Relaxed structures: Ga5P3Se3

In Ga5P3Se3, one Se atom in 9 (3-fold site) was replaced by Cl or I. All runs used one cell of 33 atoms, in which the atoms and the lattice relaxed.

Ga5P3Se3 (Pm), relaxed in r2SCAN+D3(BJ):
{"group": "Pm", "cell": {"a": 3.838, "b": 11.517, "c": 5.475, "beta": 90.02}, "sites": [["Ga", "1a", 0, 0, 0.0001], ["Ga", "2c", 0, 0.3372, 0.9917], ["Ga", "2c", 0.5, 0.1637, 0.5031], ["P", "1a", 0.5001, 0, 0.2488], ["P", "2c", 0.0001, 0.167, 0.7513], ["Se", "1b", 0.9996, 0.5, 0.7368], ["Se", "2c", 0.5001, 0.3428, 0.2709]]}

Cl substituting for Se (3-fold site) in Ga5P3Se3 (Pm), 1 in 9, relaxed in r2SCAN:
33
Lattice="-3.8977 -0.0063 -5.5183 7.7786 0.0027 -5.5065 -0.009 -11.6095 -0.007" pbc="T T T"
Ga 3.89 -3.882 -10.999
P 3.86 -9.668 -9.667
Se 3.85 -5.763 -9.573
P 3.884 -1.925 -9.648
Ga 1.926 -9.714 -8.29
Ga 1.939 -1.885 -8.297
Se 1.928 -7.628 -7.03
Se 5.834 -3.972 -6.997
Se 1.936 -3.942 -6.991
P 1.932 -11.603 -6.894
Cl 5.787 -7.911 -6.919
P -1.95 -0.007 -6.881
P 5.83 -0.012 -6.874
Ga 3.868 -11.602 -5.527
Ga -0.017 -7.678 -5.495
Ga -0.008 -3.901 -5.463
Ga 3.884 -3.875 -5.487
Ga -0.003 -0.005 -5.522
Ga -3.751 -7.653 -5.414
Ga 3.727 -7.672 -5.396
P -0.001 -9.662 -4.162
P 3.876 -9.672 -4.134
Se -0.025 -5.808 -4.08
Se 3.93 -5.769 -4.08
P -0.004 -1.93 -4.133
P 3.89 -1.919 -4.136
Ga -1.96 -9.842 -2.887
Ga 1.93 -9.73 -2.774
Ga -1.951 -1.91 -2.784
Ga 1.945 -1.889 -2.78
Se 1.959 -7.631 -1.526
Se 1.958 -3.95 -1.485
Ga 0.002 0 -0.013

Cl substituting for Se (3-fold site) in Ga5P3Se3 (Pm), 1 in 9, relaxed in PBEsol:
33
Lattice="-3.8824 -0.0011 -5.482 7.7458 0.0034 -5.4687 -0.0045 -11.5496 0.0008" pbc="T T T"
P 3.849 -9.606 -9.592
P 3.866 -1.92 -9.588
Se 3.815 -5.723 -9.464
Ga 1.919 -9.642 -8.22
Ga 1.929 -1.884 -8.239
Se 1.923 -7.532 -7.003
Se 1.928 -3.963 -6.969
Se 5.806 -4.002 -6.98
P 1.927 -11.538 -6.84
Cl 5.786 -7.855 -6.844
P -1.943 -0.003 -6.837
P 5.806 -0.018 -6.824
Ga 3.855 -11.537 -5.478
Ga -0.013 -7.615 -5.456
Ga -3.874 -3.873 -5.47
Ga 3.869 -3.865 -5.454
Ga -0.005 0.001 -5.484
Ga -3.718 -7.597 -5.366
Ga 3.717 -7.612 -5.353
Ga -0.009 -3.886 -5.434
P 0.007 -9.597 -4.134
P 3.863 -9.612 -4.099
P -0.005 -1.921 -4.11
P 3.873 -1.912 -4.112
Se -0.033 -5.766 -4.007
Se 3.903 -5.727 -3.994
Ga -1.94 -9.781 -2.852
Ga -1.944 -1.917 -2.764
Ga 1.936 -1.893 -2.761
Ga 1.926 -9.666 -2.744
Se 1.955 -7.542 -1.538
Se 1.952 -3.979 -1.506
Ga 0.004 -0.001 -0.008

Cl substituting for Se (3-fold site) in Ga5P3Se3 (Pm), 1 in 9, relaxed in r2SCAN+D3(BJ):
33
Lattice="-3.8749 -0.0079 -5.4825 7.7379 0.0033 -5.4741 -0.0111 -11.5298 -0.0088" pbc="T T T"
Ga 3.872 -3.865 -10.93
P 3.838 -9.596 -9.615
P 3.866 -1.916 -9.591
Se 3.836 -5.724 -9.487
Ga 1.918 -9.64 -8.242
Ga 1.932 -1.88 -8.246
Se 1.92 -7.555 -6.996
Se 5.804 -3.972 -6.964
Se 1.928 -3.934 -6.953
P 1.921 -11.523 -6.854
Cl 5.745 -7.831 -6.885
P -1.937 -0.008 -6.838
P 5.799 -0.012 -6.835
Ga 3.848 -11.522 -5.496
Ga -0.016 -7.62 -5.463
Ga 3.868 -3.858 -5.455
Ga -0.001 -0.005 -5.486
Ga -3.739 -7.59 -5.387
Ga 3.712 -7.614 -5.37
Ga -0.006 -3.883 -5.426
P -0.002 -9.592 -4.139
P 3.854 -9.602 -4.114
P -0.003 -1.92 -4.107
P 3.871 -1.909 -4.113
Se -0.027 -5.772 -4.03
Se 3.905 -5.732 -4.034
Ga -1.953 -9.771 -2.875
Ga 1.919 -9.655 -2.758
Ga -1.939 -1.907 -2.765
Ga 1.937 -1.883 -2.763
Se 1.947 -7.557 -1.526
Se 1.949 -3.943 -1.483
Ga -0.009 -11.528 -0.022

I substituting for Se (3-fold site) in Ga5P3Se3 (Pm), 1 in 9, relaxed in r2SCAN:
33
Lattice="-3.8753 -0.0108 -5.5488 7.8017 -0.0174 -5.5848 0.0068 -11.6487 -0.0275" pbc="T T T"
Ga 3.946 -3.904 -11.101
P 3.911 -9.753 -9.791
Se 3.832 -5.795 -9.679
P 3.919 -1.952 -9.746
Ga 1.988 -9.773 -8.384
Ga 1.981 -1.902 -8.386
Se 1.957 -7.687 -7.1
I 5.864 -7.684 -7.137
Se 1.968 -3.954 -7.066
Se 5.857 -3.958 -7.058
P 5.857 -0.055 -6.965
P 1.976 -0.017 -6.963
P -1.923 -0.038 -6.934
Ga 3.913 -11.656 -5.604
Ga 0.034 -7.746 -5.556
Ga 0.039 -0.045 -5.582
Ga 0.022 -3.925 -5.53
Ga 3.901 -3.887 -5.534
Ga -3.596 -7.688 -5.372
Ga 3.682 -7.7 -5.367
P 0.053 -9.742 -4.24
P 3.901 -9.73 -4.183
Se -0.018 -5.852 -4.166
P 0.011 -1.962 -4.176
P 3.901 -1.93 -4.178
Se 3.873 -5.766 -4.093
Ga -1.906 -9.976 -2.983
Ga 1.964 -9.805 -2.823
Ga -1.931 -1.915 -2.819
Ga 1.957 -1.905 -2.821
Se 1.998 -7.697 -1.562
Se 1.947 -3.959 -1.503
Ga 0.006 -0.016 -0.025

I substituting for Se (3-fold site) in Ga5P3Se3 (Pm), 1 in 9, relaxed in PBEsol:
33
Lattice="-3.8576 -0.0093 -5.5103 7.7643 -0.0165 -5.5447 0.0073 -11.581 -0.0247" pbc="T T T"
Ga 3.931 -3.894 -11.025
P 3.891 -9.685 -9.722
P 3.9 -1.945 -9.679
Se 3.778 -5.758 -9.561
Ga 1.978 -9.697 -8.317
Ga 1.971 -1.904 -8.322
Se 1.952 -7.588 -7.077
I 5.843 -7.603 -7.102
Se 1.962 -3.979 -7.043
Se 5.833 -3.985 -7.033
P 5.828 -0.058 -6.909
P -1.914 -0.036 -6.884
P 1.966 -0.015 -6.914
Ga 3.894 -11.587 -5.559
Ga 0.038 -7.684 -5.519
Ga 0.026 -3.915 -5.494
Ga 3.888 -3.879 -5.498
Ga 0.039 -0.042 -5.539
Ga -3.569 -7.625 -5.336
Ga 3.674 -7.641 -5.335
P 0.056 -9.675 -4.212
P 3.885 -9.668 -4.154
P 3.883 -1.925 -4.151
Se -0.04 -5.816 -4.088
P 0.012 -1.957 -4.149
Se 3.834 -5.729 -4.012
Ga -1.896 -9.904 -2.952
Ga 1.956 -9.731 -2.795
Ga -1.921 -1.919 -2.795
Ga 1.948 -1.908 -2.796
Se 1.996 -7.599 -1.581
Se 1.942 -3.985 -1.518
Ga 0.007 -0.015 -0.02

I substituting for Se (3-fold site) in Ga5P3Se3 (Pm), 1 in 9, relaxed in r2SCAN+D3(BJ):
33
Lattice="-3.863 -0.009 -5.4821 7.779 -0.0154 -5.5191 0.0065 -11.5891 -0.0233" pbc="T T T"
Ga 3.936 -3.883 -10.972
P 3.9 -9.701 -9.671
P 3.908 -1.939 -9.631
Se 3.825 -5.76 -9.544
Ga 1.981 -9.719 -8.288
Ga 1.976 -1.892 -8.288
Se 1.948 -7.626 -7.028
I 5.849 -7.636 -7.042
Se 5.84 -3.958 -6.988
Se 1.961 -3.949 -6.991
P 1.978 -11.603 -6.9
P 5.836 -0.056 -6.871
P -1.917 -0.033 -6.844
Ga 3.901 -11.595 -5.538
Ga 0.035 -7.696 -5.484
Ga 0.023 -3.903 -5.462
Ga 3.892 -3.87 -5.471
Ga 0.041 -0.036 -5.519
Ga 3.66 -7.661 -5.3
Ga -3.575 -7.648 -5.298
P 0.054 -9.686 -4.185
P 3.887 -9.681 -4.132
Se -0.011 -5.814 -4.09
P 0.011 -1.946 -4.127
P 3.889 -1.92 -4.131
Se 3.873 -5.738 -4.028
Ga -1.9 -9.93 -2.946
Ga 1.956 -9.75 -2.787
Ga -1.926 -1.906 -2.785
Ga 1.951 -1.895 -2.789
Se 1.989 -7.635 -1.552
Se 1.941 -3.955 -1.496
Ga 0.006 -0.016 -0.027
